Relaxed structures from a DFT study of interstitial O near the interface of amorphous HfO2 on amorphous In3GaZn2O8

They can include metastable forms and reference structures, such as a clean host or a free molecule. Learned potentials proposed many of the starting structures, and made any amorphous part.

A periodic cell (Ga10Hf40In30O161Zn20, charge +1, net moment 1 μB), relaxed in r2SCAN:
261
Lattice="11 0 0 0 11 0 0 0 26.6804" pbc="T T T"
O 4.356 5.742 0.329
In 1.721 9.243 0.256
O 5.061 0.014 0.513
Ga 0.842 4.077 0.74
O 3.472 8.262 0.724
In 9.631 1.828 0.941
O 10.508 5.386 0.909
Zn 5.049 1.877 1.079
O 0.408 7.777 1.128
O 7.006 5.305 1.424
Zn 6.905 7.389 1.418
O 7.41 9.65 1.478
O 8.854 7.339 1.599
In 9.607 9.388 1.783
O 0.595 2.603 1.919
In 4.853 9.51 1.948
O 0.692 10.209 1.897
In 1.889 0.941 1.956
O 1.944 5.057 1.968
In 3.647 6.515 2.099
Zn 7.206 0.427 2.234
In 8.884 5.249 2.33
O 3.567 2.148 2.431
Zn 5.904 4.124 2.425
Ga 0.728 6.447 2.407
O 9.228 0.403 2.467
O 6.425 2.284 2.478
O 9.148 3.186 2.751
O 5.378 7.614 2.756
O 3.114 10.404 2.941
Zn 3.016 3.803 3.266
O 2.107 7.332 3.312
O 4.59 5.024 3.458
O 5.76 10.723 3.523
O 10.502 5.909 3.661
In 1.518 9.244 3.695
Zn 4.208 0.852 3.857
Zn 7.733 2.439 3.928
O 10.253 9.08 3.892
In 10.995 3.357 3.971
O 7.887 5.609 4.236
O 0.676 1.255 4.29
In 9.925 0.118 4.497
In 5.751 6.575 4.636
In 9.218 7.364 4.63
O 1.844 3.957 4.759
O 7.977 0.678 4.896
O 7.267 8.085 4.88
In 6.598 9.931 5.278
O 3.49 1.304 5.538
O 7.008 3.093 5.643
O 9.771 3.652 5.615
O 3.817 6.927 5.686
Ga 8.063 4.633 5.847
O 1.806 9.35 5.772
In 1.523 1.012 6.24
In 2.583 5.272 6.176
O 6.306 5.516 6.335
O 4.737 9.693 6.37
O 9.882 7.826 6.549
Ga 3.314 8.485 6.522
O 10.584 10.998 6.529
Zn 5.451 3.579 6.84
In 7.606 1.411 6.867
Ga 4.271 0.401 6.965
Zn 0.232 9.141 6.965
O 7.426 10.347 7.175
O 5.579 1.577 7.453
O 3.785 4.242 7.474
O 8.778 5.171 7.53
O 0.984 5.479 7.457
In 10.598 3.9 7.605
O 2.723 0.255 7.932
O 0.811 2.169 7.931
Ga 9.123 6.939 7.925
O 9.05 2.286 8.006
Zn 6.204 6.095 8.117
O 2.783 8.083 8.253
In 10.255 0.576 8.59
O 6.24 4.13 8.748
O 7.511 7.463 8.721
Zn 1.448 6.688 8.938
O 0.415 9.745 8.867
In 6.936 9.523 8.986
Zn 2.117 1.905 9.343
O 10.393 6.955 9.278
Zn 5.467 1.34 9.474
In 8.005 3.479 9.529
In 4.246 4.436 9.541
In 2.561 9.768 9.531
O 5.035 10.412 9.557
O 8.953 9.999 9.662
O 5.215 6.441 9.801
O 7.295 1.541 9.923
O 3.952 2.413 9.877
O 10.004 4.142 9.858
O 2.597 5.621 10.217
Ga 10.463 8.752 10.241
O 10.206 1.245 10.588
O 2.206 0.432 10.733
O 1.307 7.997 10.701
Ga 9.8 5.863 10.774
In 6.955 7.006 10.987
In 3.696 7.183 11.092
O 6.637 9.054 11.107
In 8.378 0.364 11.219
O 1.614 2.939 11.175
O 7.981 5.154 11.162
O 9.112 7.589 11.303
O 3.533 9.164 11.524
Ga 5.156 10.104 11.559
In 10.595 3.015 11.68
Zn 0.658 0.366 11.83
In 3.538 1.891 11.923
O 10.738 9.65 12.027
O 4.027 4.063 12.086
In 2.007 4.763 12.103
O 5.424 0.872 12.174
O 10.823 5.191 12.189
O 8.276 2.395 12.388
O 5.336 6.78 12.507
In 1.341 8.362 12.78
Zn 8.016 4.645 13.029
O 8.042 10.526 13.044
In 9.11 8.693 13.112
O 10.81 1.497 13.175
O 2.559 6.574 13.166
Ga 4.878 5.145 13.277
O 2.624 0.985 13.575
O 7.844 2.17 13.626
O 5.246 9.855 13.634
O 6.365 4.26 13.799
O 10.723 7.489 13.863
O 1.223 3.91 13.956
O 7.709 7.453 13.958
Zn 5.899 8.047 13.968
Hf 6.428 0.451 14.216
Zn 3.437 10.368 14.339
O 9.249 4.589 14.437
Hf 0.019 5.589 14.425
O 2.263 8.779 14.644
Hf 1.217 2.005 14.719
Zn 9.794 0.73 14.751
O 4.274 5.311 15.033
O 5.212 1.958 15.076
O 8.119 0.306 15.444
Hf 3.151 7.025 15.376
O 0.516 10.955 15.382
Zn 8.295 6.711 15.605
O 10.46 2.423 15.688
O 4.926 7.999 15.655
Hf 5.825 3.902 15.765
O 1.508 5.924 15.856
O 2.486 2.403 16.233
O 5.863 10.794 16.175
O 10.02 5.96 16.275
O 3.134 10.735 16.282
O 7.489 2.78 16.374
O 6.965 5.441 16.401
Hf 9.259 3.848 16.458
Hf 1.39 9.752 16.69
Hf 4.364 1.226 16.843
O 7.667 7.978 17.012
Hf 5.829 8.96 17.198
Hf 7.803 0.913 17.337
O 2.533 7.86 17.277
O 4.684 3.425 17.353
O 10.826 8.304 17.374
O 0.154 4.12 17.604
Hf 0.662 6.431 17.685
O 9.51 10.697 17.68
Hf 2.037 3.332 17.927
O 9.259 2.094 18.247
O 8.635 4.651 18.227
O 5.956 1.279 18.324
Hf 9.063 8.819 18.333
Hf 7.076 6.026 18.365
O 5.331 7.4 18.417
O 4.51 9.912 18.524
O 7.243 10.034 18.52
O 1.312 10.682 18.477
O 3.38 1.89 18.675
O 2.206 5.198 18.724
O 0.913 2.143 19.132
Hf 10.503 0.576 19.244
Hf 5.254 3.004 19.45
Hf 10.065 3.688 19.445
O 5.993 4.829 19.377
Hf 3.628 8.159 19.379
O 10.692 5.884 19.509
O 8.356 7.2 19.481
O 1.506 7.724 19.729
O 10.031 9.485 20
Hf 5.918 10.712 20.041
Hf 2.521 0.681 20.093
O 6.846 2.439 20.504
O 4.534 1.047 20.73
O 9.838 1.952 20.714
O 8.732 4.513 20.743
Hf 1.544 5.787 20.651
O 3.642 6.59 20.663
O 2.735 9.711 20.734
O 5.102 9.044 20.91
O 0.654 0.187 21.011
O 0.507 4.001 21.04
O 4.293 3.692 21.14
Hf 9.306 6.361 21.145
Hf 0.719 9.078 21.194
O 7.354 10.669 21.384
O 2.313 1.929 21.719
O 0.118 6.986 21.883
Hf 7.504 3.482 21.996
Hf 0.333 2.149 22.087
O 8.034 7.619 22.089
Hf 4.414 5.493 22.217
O 6.426 5.201 22.389
O 2.276 5.641 22.543
Hf 3.92 9.133 22.592
Hf 4.162 2.152 22.654
Hf 8.219 9.531 22.665
O 1.976 8.564 22.823
O 10.234 9.403 22.796
O 4.206 0.032 23.112
O 8.876 5.38 23.091
O 6.202 2.36 23.256
O 8.909 2.615 23.281
O 4.817 7.368 23.279
O 4.047 4.053 23.626
O 0.614 0.673 23.725
O 0.451 3.253 23.817
Hf 7.27 6.589 23.804
Hf 1.361 6.868 23.83
O 7.285 8.65 24.267
O 8.625 10.921 24.256
Hf 9.736 4.205 24.543
O 3.223 1.834 24.558
Hf 7.533 1.704 24.681
Hf 10.517 10.249 24.689
O 6.141 0.186 24.923
O 10.941 5.907 24.91
O 3.75 9.197 24.857
O 5.767 5.789 24.998
O 2.81 6.301 25.059
O 0.588 8.5 25.238
Hf 4.134 0.117 25.257
Hf 1.186 1.893 25.267
O 8.063 3.502 25.504
O 8.407 6.265 25.503
Hf 3.871 4.314 25.597
Hf 4.496 7.378 25.585
Hf 7.288 9.886 26.073
O 10.852 0.567 26.202
O 10.616 3.121 26.201
O 9.296 9.146 26.221
O 2.186 3.498 26.292
Zn 6.775 4.687 26.299
O 5.304 3.148 26.355
Hf 10.037 7.106 26.355
O 2.389 0.304 26.507
O 7.931 0.954 26.646
O 6.043 8.291 26.558

A periodic cell (Ga10Hf40In30O161Zn20, charge +1, net moment 1 μB), relaxed in r2SCAN:
261
Lattice="11 0 0 0 11 0 0 0 26.6804" pbc="T T T"
O 4.351 5.743 0.329
In 1.717 9.248 0.26
O 5.06 0.019 0.504
Ga 0.838 4.085 0.743
O 3.468 8.261 0.716
In 9.627 1.838 0.945
O 10.503 5.392 0.913
Zn 5.045 1.885 1.067
O 0.402 7.782 1.126
O 7 5.31 1.423
Zn 6.898 7.395 1.426
O 7.409 9.653 1.474
O 8.848 7.342 1.592
In 9.6 9.392 1.786
In 1.873 0.951 1.95
O 0.58 2.612 1.918
In 4.847 9.506 1.934
O 0.681 10.216 1.893
O 1.937 5.058 1.98
In 3.645 6.513 2.103
Zn 7.204 0.438 2.217
In 8.875 5.256 2.334
O 3.552 2.165 2.403
Zn 5.904 4.125 2.423
Ga 0.722 6.453 2.409
O 9.22 0.409 2.465
O 6.409 2.283 2.485
O 9.132 3.192 2.758
O 5.372 7.615 2.763
O 3.107 10.41 2.915
Zn 3.007 3.803 3.28
O 2.103 7.344 3.299
O 4.587 5.017 3.458
O 5.755 10.726 3.498
O 10.497 5.909 3.667
In 1.514 9.254 3.691
Zn 4.211 0.865 3.807
Zn 7.722 2.43 3.941
O 10.242 9.08 3.89
In 10.978 3.372 3.978
O 7.878 5.598 4.243
O 0.652 1.266 4.276
In 9.912 0.117 4.501
In 5.748 6.551 4.65
In 9.22 7.362 4.653
O 1.839 3.934 4.782
O 7.968 0.674 4.901
O 7.26 8.064 4.881
In 6.59 9.919 5.24
O 3.449 1.328 5.467
O 9.769 3.638 5.638
O 7.019 3.073 5.666
O 3.81 6.883 5.681
O 1.811 9.316 5.759
Ga 8.064 4.622 5.853
In 1.492 1.104 6.227
In 2.587 5.233 6.217
O 4.712 9.681 6.31
O 6.291 5.479 6.358
O 10.592 0.02 6.531
Ga 3.312 8.448 6.501
O 9.89 7.871 6.557
Ga 4.224 0.391 6.857
In 7.594 1.382 6.9
Zn 5.46 3.56 6.85
Zn 0.262 9.164 6.965
O 7.416 10.309 7.127
O 5.536 1.54 7.395
O 3.798 4.206 7.514
O 8.781 5.241 7.49
O 0.988 5.461 7.488
In 10.545 3.926 7.653
O 2.713 0.297 7.887
Ga 9.124 6.991 7.932
O 0.79 2.198 7.95
O 9.031 2.285 8.043
Zn 6.301 6.029 8.155
O 2.802 8.067 8.243
In 10.27 0.566 8.595
O 7.506 7.501 8.731
O 6.291 4.047 8.808
Zn 1.461 6.682 8.95
O 0.473 9.755 8.863
In 6.928 9.593 8.962
Zn 2.136 1.914 9.316
O 10.392 6.941 9.287
Zn 5.369 1.243 9.389
In 2.609 9.78 9.49
O 7.247 1.097 9.639
In 4.289 4.422 9.571
O 9.021 9.91 9.609
O 4.908 10.308 9.566
In 7.972 3.269 9.672
O 5.253 6.427 9.807
O 3.969 2.393 9.887
O 9.946 4.128 9.875
O 2.632 5.617 10.224
Ga 10.506 8.731 10.227
O 10.139 1.232 10.595
O 2.216 0.43 10.713
O 1.331 7.981 10.688
Ga 9.778 5.861 10.785
In 6.988 7.076 10.965
In 3.725 7.182 11.075
O 6.685 9.154 11.112
In 8.355 0.203 11.168
O 1.638 2.954 11.153
O 7.974 5.233 11.194
O 9.138 7.622 11.324
O 3.514 9.138 11.606
Ga 5.124 10.093 11.567
In 10.63 3.029 11.653
Zn 0.654 0.359 11.782
O 7.757 2.388 11.77
In 3.523 1.889 11.922
O 10.766 9.649 12.022
O 4.049 4.061 12.075
In 2.025 4.778 12.108
O 5.388 0.847 12.205
O 10.854 5.225 12.187
O 5.369 6.781 12.505
O 8.634 2.803 12.707
In 1.383 8.374 12.765
O 10.868 1.487 13.148
Zn 8.022 4.816 13.075
In 9.154 8.705 13.136
O 8.105 10.602 13.096
O 2.556 6.576 13.197
Ga 4.938 5.121 13.256
O 2.639 0.99 13.587
O 5.259 9.821 13.659
O 6.406 4.199 13.801
O 10.764 7.519 13.887
O 1.233 3.916 13.951
O 7.742 7.46 13.969
Zn 5.915 8.009 13.997
Hf 6.367 0.433 14.225
Zn 3.432 10.362 14.342
Hf 0.06 5.618 14.433
O 9.246 4.703 14.494
Zn 9.775 0.753 14.669
Hf 1.216 2.009 14.723
O 2.268 8.787 14.658
O 4.309 5.322 15
O 5.236 1.967 15.081
O 8.075 0.494 15.395
Hf 3.164 7.024 15.365
O 0.491 10.971 15.379
O 10.447 2.455 15.645
Zn 8.337 6.728 15.632
O 4.934 7.99 15.673
Hf 5.84 3.936 15.778
O 1.543 5.916 15.88
O 5.844 10.776 16.149
O 2.489 2.414 16.233
O 10.07 6.007 16.309
O 3.127 10.756 16.279
O 7.507 2.857 16.389
O 6.944 5.5 16.407
Hf 9.294 3.89 16.469
Hf 1.381 9.769 16.678
Hf 4.356 1.242 16.84
O 7.678 8.011 17.007
Hf 5.833 8.971 17.209
Hf 7.814 0.971 17.328
O 4.674 3.447 17.347
O 2.536 7.874 17.285
O 10.834 8.341 17.38
O 0.168 4.126 17.609
Hf 0.688 6.472 17.701
O 9.499 10.73 17.659
Hf 2.05 3.354 17.927
O 9.273 2.127 18.239
O 8.647 4.688 18.229
O 5.962 1.305 18.297
Hf 9.064 8.851 18.332
Hf 7.082 6.049 18.374
O 5.339 7.42 18.434
O 4.511 9.934 18.523
O 7.243 10.063 18.515
O 1.312 10.705 18.468
O 3.387 1.902 18.67
O 2.219 5.213 18.739
O 0.927 2.163 19.137
Hf 10.509 0.598 19.233
Hf 5.255 3.02 19.445
O 6 4.84 19.373
Hf 3.624 8.18 19.376
Hf 10.077 3.713 19.451
O 10.701 5.898 19.512
O 8.367 7.23 19.482
O 1.5 7.739 19.724
O 10.034 9.521 19.991
Hf 5.925 10.732 20.041
Hf 2.522 0.697 20.089
O 6.849 2.444 20.492
O 4.537 1.065 20.724
O 9.842 1.969 20.706
O 8.73 4.53 20.74
Hf 1.546 5.803 20.658
O 3.64 6.618 20.671
O 2.733 9.724 20.728
O 5.106 9.069 20.909
O 0.656 0.205 21.006
O 0.508 4.018 21.047
O 4.296 3.709 21.135
Hf 9.308 6.377 21.147
Hf 0.718 9.098 21.193
O 7.357 10.685 21.387
O 2.314 1.944 21.716
O 0.117 7.004 21.884
Hf 7.504 3.49 21.988
Hf 0.334 2.16 22.086
O 8.033 7.632 22.088
Hf 4.415 5.508 22.218
O 6.428 5.209 22.387
O 2.276 5.655 22.547
Hf 3.921 9.144 22.59
Hf 4.161 2.166 22.652
Hf 8.216 9.544 22.668
O 1.976 8.579 22.819
O 10.231 9.418 22.791
O 4.2 0.045 23.107
O 8.878 5.394 23.087
O 6.201 2.369 23.247
O 8.907 2.627 23.276
O 4.822 7.378 23.275
O 4.046 4.066 23.623
O 0.612 0.684 23.722
O 0.448 3.264 23.816
Hf 7.269 6.598 23.802
Hf 1.358 6.884 23.834
O 7.283 8.657 24.269
O 8.623 10.932 24.257
Hf 9.733 4.216 24.542
O 3.222 1.849 24.558
Hf 7.528 1.714 24.679
Hf 10.515 10.261 24.691
O 3.756 9.204 24.849
O 6.138 0.195 24.916
O 10.94 5.918 24.911
O 5.765 5.798 24.996
O 2.808 6.312 25.057
O 0.588 8.512 25.237
Hf 4.13 0.126 25.252
Hf 1.182 1.905 25.266
O 8.06 3.511 25.499
O 8.405 6.266 25.499
Hf 3.868 4.318 25.596
Hf 4.494 7.384 25.585
Hf 7.284 9.893 26.072
O 10.847 0.579 26.2
O 10.611 3.131 26.198
O 9.292 9.153 26.218
O 5.307 3.152 26.341
O 2.181 3.509 26.293
Zn 6.774 4.697 26.297
Hf 10.03 7.114 26.357
O 2.383 0.308 26.499
O 7.924 0.964 26.647
O 6.038 8.298 26.561

A periodic cell (Ga10Hf40In30O161Zn20, charge +1, net moment 1 μB), relaxed in r2SCAN:
261
Lattice="11 0 0 0 11 0 0 0 26.6804" pbc="T T T"
O 4.351 5.743 0.329
In 1.717 9.248 0.261
O 5.06 0.019 0.504
Ga 0.838 4.085 0.743
O 3.468 8.261 0.715
In 9.627 1.838 0.945
O 10.504 5.392 0.913
Zn 5.045 1.885 1.067
O 0.403 7.782 1.126
O 7 5.31 1.423
Zn 6.899 7.395 1.426
O 7.41 9.653 1.474
O 8.848 7.342 1.592
In 9.601 9.391 1.786
In 1.874 0.951 1.95
O 0.581 2.612 1.917
In 4.848 9.506 1.934
O 0.681 10.216 1.893
O 1.937 5.057 1.98
In 3.646 6.513 2.103
Zn 7.204 0.438 2.217
In 8.876 5.256 2.334
O 3.553 2.165 2.402
Zn 5.904 4.125 2.424
Ga 0.722 6.453 2.409
O 9.221 0.409 2.465
O 6.41 2.283 2.485
O 9.133 3.192 2.758
O 5.372 7.615 2.763
O 3.107 10.41 2.915
Zn 3.007 3.803 3.28
O 2.104 7.344 3.299
O 4.587 5.017 3.458
O 5.755 10.726 3.498
O 10.498 5.908 3.667
In 1.515 9.254 3.691
Zn 4.211 0.865 3.807
Zn 7.723 2.43 3.941
O 10.243 9.08 3.89
In 10.978 3.372 3.978
O 7.878 5.598 4.243
O 0.652 1.266 4.276
In 9.913 0.116 4.501
In 5.749 6.551 4.65
In 9.22 7.361 4.653
O 1.84 3.933 4.782
O 7.968 0.673 4.901
O 7.261 8.063 4.88
In 6.59 9.919 5.24
O 3.45 1.328 5.467
O 9.77 3.639 5.638
O 7.02 3.072 5.666
O 3.81 6.882 5.681
O 1.812 9.315 5.759
Ga 8.065 4.622 5.853
In 1.492 1.104 6.227
In 2.588 5.233 6.217
O 4.712 9.681 6.31
O 6.291 5.478 6.358
O 10.593 0.02 6.53
Ga 3.313 8.447 6.501
O 9.89 7.871 6.556
Ga 4.224 0.39 6.856
In 7.595 1.381 6.9
Zn 5.461 3.559 6.85
Zn 0.263 9.164 6.965
O 7.417 10.309 7.126
O 5.537 1.539 7.395
O 3.799 4.205 7.514
O 8.781 5.24 7.491
O 0.988 5.461 7.488
In 10.545 3.926 7.653
O 2.714 0.297 7.886
Ga 9.124 6.991 7.932
O 0.79 2.198 7.95
O 9.031 2.285 8.043
Zn 6.303 6.029 8.155
O 2.803 8.067 8.244
In 10.271 0.566 8.595
O 7.507 7.502 8.731
O 6.292 4.046 8.808
Zn 1.462 6.682 8.95
O 0.474 9.755 8.863
In 6.928 9.593 8.962
Zn 2.136 1.914 9.316
O 10.393 6.941 9.287
Zn 5.369 1.242 9.389
In 2.61 9.78 9.49
O 7.247 1.095 9.638
In 4.29 4.422 9.571
O 9.022 9.91 9.608
O 4.908 10.307 9.566
In 7.973 3.268 9.672
O 5.253 6.426 9.807
O 3.97 2.393 9.887
O 9.946 4.127 9.875
O 2.633 5.616 10.223
Ga 10.507 8.731 10.227
O 10.138 1.232 10.595
O 2.216 0.43 10.713
O 1.331 7.98 10.688
Ga 9.778 5.861 10.785
In 6.989 7.076 10.965
In 3.725 7.183 11.073
O 6.687 9.154 11.112
In 8.355 0.201 11.168
O 1.638 2.954 11.152
O 7.975 5.234 11.194
O 9.139 7.622 11.324
O 3.514 9.138 11.606
Ga 5.125 10.093 11.567
In 10.63 3.029 11.653
Zn 0.654 0.359 11.781
O 7.757 2.387 11.769
In 3.523 1.889 11.922
O 10.766 9.648 12.022
O 4.05 4.06 12.076
In 2.026 4.778 12.108
O 5.389 0.847 12.205
O 10.854 5.225 12.186
O 5.369 6.781 12.504
O 8.633 2.802 12.706
In 1.384 8.374 12.765
O 10.868 1.488 13.147
Zn 8.022 4.816 13.075
In 9.155 8.704 13.136
O 8.108 10.603 13.097
O 2.556 6.576 13.197
Ga 4.938 5.121 13.256
O 2.64 0.989 13.587
O 5.26 9.821 13.658
O 6.406 4.2 13.801
O 10.764 7.519 13.887
O 1.234 3.915 13.951
O 7.743 7.459 13.969
Zn 5.915 8.009 13.997
Hf 6.368 0.433 14.225
Zn 3.433 10.362 14.342
Hf 0.061 5.617 14.433
O 9.247 4.702 14.494
Zn 9.774 0.752 14.667
Hf 1.216 2.009 14.723
O 2.268 8.787 14.658
O 4.309 5.322 15
O 5.236 1.967 15.08
O 8.075 0.494 15.395
Hf 3.164 7.024 15.365
O 0.49 10.97 15.379
O 10.446 2.454 15.645
Zn 8.337 6.728 15.632
O 4.934 7.99 15.673
Hf 5.84 3.936 15.778
O 1.543 5.916 15.88
O 5.844 10.776 16.148
O 2.489 2.414 16.233
O 10.07 6.007 16.308
O 3.126 10.756 16.279
O 7.508 2.857 16.389
O 6.944 5.5 16.407
Hf 9.295 3.89 16.469
Hf 1.381 9.769 16.678
Hf 4.356 1.242 16.84
O 7.678 8.011 17.006
Hf 5.834 8.971 17.208
Hf 7.815 0.972 17.328
O 4.674 3.447 17.347
O 2.536 7.874 17.285
O 10.834 8.341 17.38
O 0.168 4.126 17.608
Hf 0.688 6.472 17.701
O 9.499 10.73 17.659
Hf 2.051 3.354 17.927
O 9.273 2.127 18.239
O 8.647 4.688 18.229
O 5.962 1.305 18.296
Hf 9.065 8.851 18.331
Hf 7.082 6.049 18.374
O 5.339 7.42 18.434
O 4.511 9.934 18.522
O 7.243 10.063 18.515
O 1.312 10.706 18.467
O 3.387 1.902 18.67
O 2.219 5.213 18.739
O 0.927 2.163 19.137
Hf 10.509 0.598 19.233
Hf 5.255 3.02 19.445
O 6 4.84 19.373
Hf 3.624 8.18 19.376
Hf 10.077 3.713 19.451
O 10.701 5.898 19.512
O 8.367 7.23 19.482
O 1.5 7.739 19.724
O 10.035 9.521 19.991
Hf 5.925 10.732 20.041
Hf 2.523 0.697 20.089
O 6.849 2.444 20.492
O 4.537 1.065 20.723
O 9.843 1.97 20.706
O 8.731 4.53 20.739
Hf 1.547 5.803 20.658
O 3.641 6.618 20.671
O 2.734 9.724 20.727
O 5.106 9.069 20.909
O 0.657 0.205 21.005
O 0.508 4.018 21.047
O 4.296 3.709 21.135
Hf 9.309 6.377 21.146
Hf 0.718 9.098 21.193
O 7.357 10.685 21.387
O 2.315 1.945 21.715
O 0.118 7.004 21.884
Hf 7.505 3.49 21.988
Hf 0.334 2.16 22.086
O 8.033 7.632 22.088
Hf 4.416 5.508 22.218
O 6.428 5.209 22.386
O 2.277 5.655 22.546
Hf 3.921 9.144 22.59
Hf 4.162 2.166 22.652
Hf 8.216 9.544 22.668
O 1.976 8.579 22.819
O 10.231 9.418 22.791
O 4.2 0.045 23.107
O 8.878 5.394 23.087
O 6.202 2.369 23.246
O 8.907 2.627 23.276
O 4.823 7.378 23.274
O 4.047 4.066 23.622
O 0.612 0.684 23.722
O 0.449 3.265 23.816
Hf 7.269 6.598 23.802
Hf 1.359 6.884 23.834
O 7.284 8.657 24.268
O 8.624 10.932 24.257
Hf 9.733 4.216 24.542
O 3.222 1.849 24.557
Hf 7.529 1.714 24.679
Hf 10.516 10.261 24.691
O 3.757 9.204 24.849
O 6.139 0.195 24.916
O 10.941 5.918 24.91
O 5.765 5.798 24.996
O 2.809 6.312 25.057
O 0.589 8.512 25.237
Hf 4.131 0.126 25.252
Hf 1.182 1.905 25.266
O 8.061 3.511 25.499
O 8.406 6.266 25.499
Hf 3.868 4.318 25.595
Hf 4.495 7.384 25.584
Hf 7.285 9.893 26.072
O 10.847 0.579 26.2
O 10.611 3.131 26.198
O 9.293 9.153 26.218
O 5.307 3.152 26.341
O 2.182 3.509 26.292
Zn 6.774 4.696 26.297
Hf 10.031 7.114 26.357
O 2.384 0.308 26.499
O 7.924 0.964 26.647
O 6.038 8.298 26.561
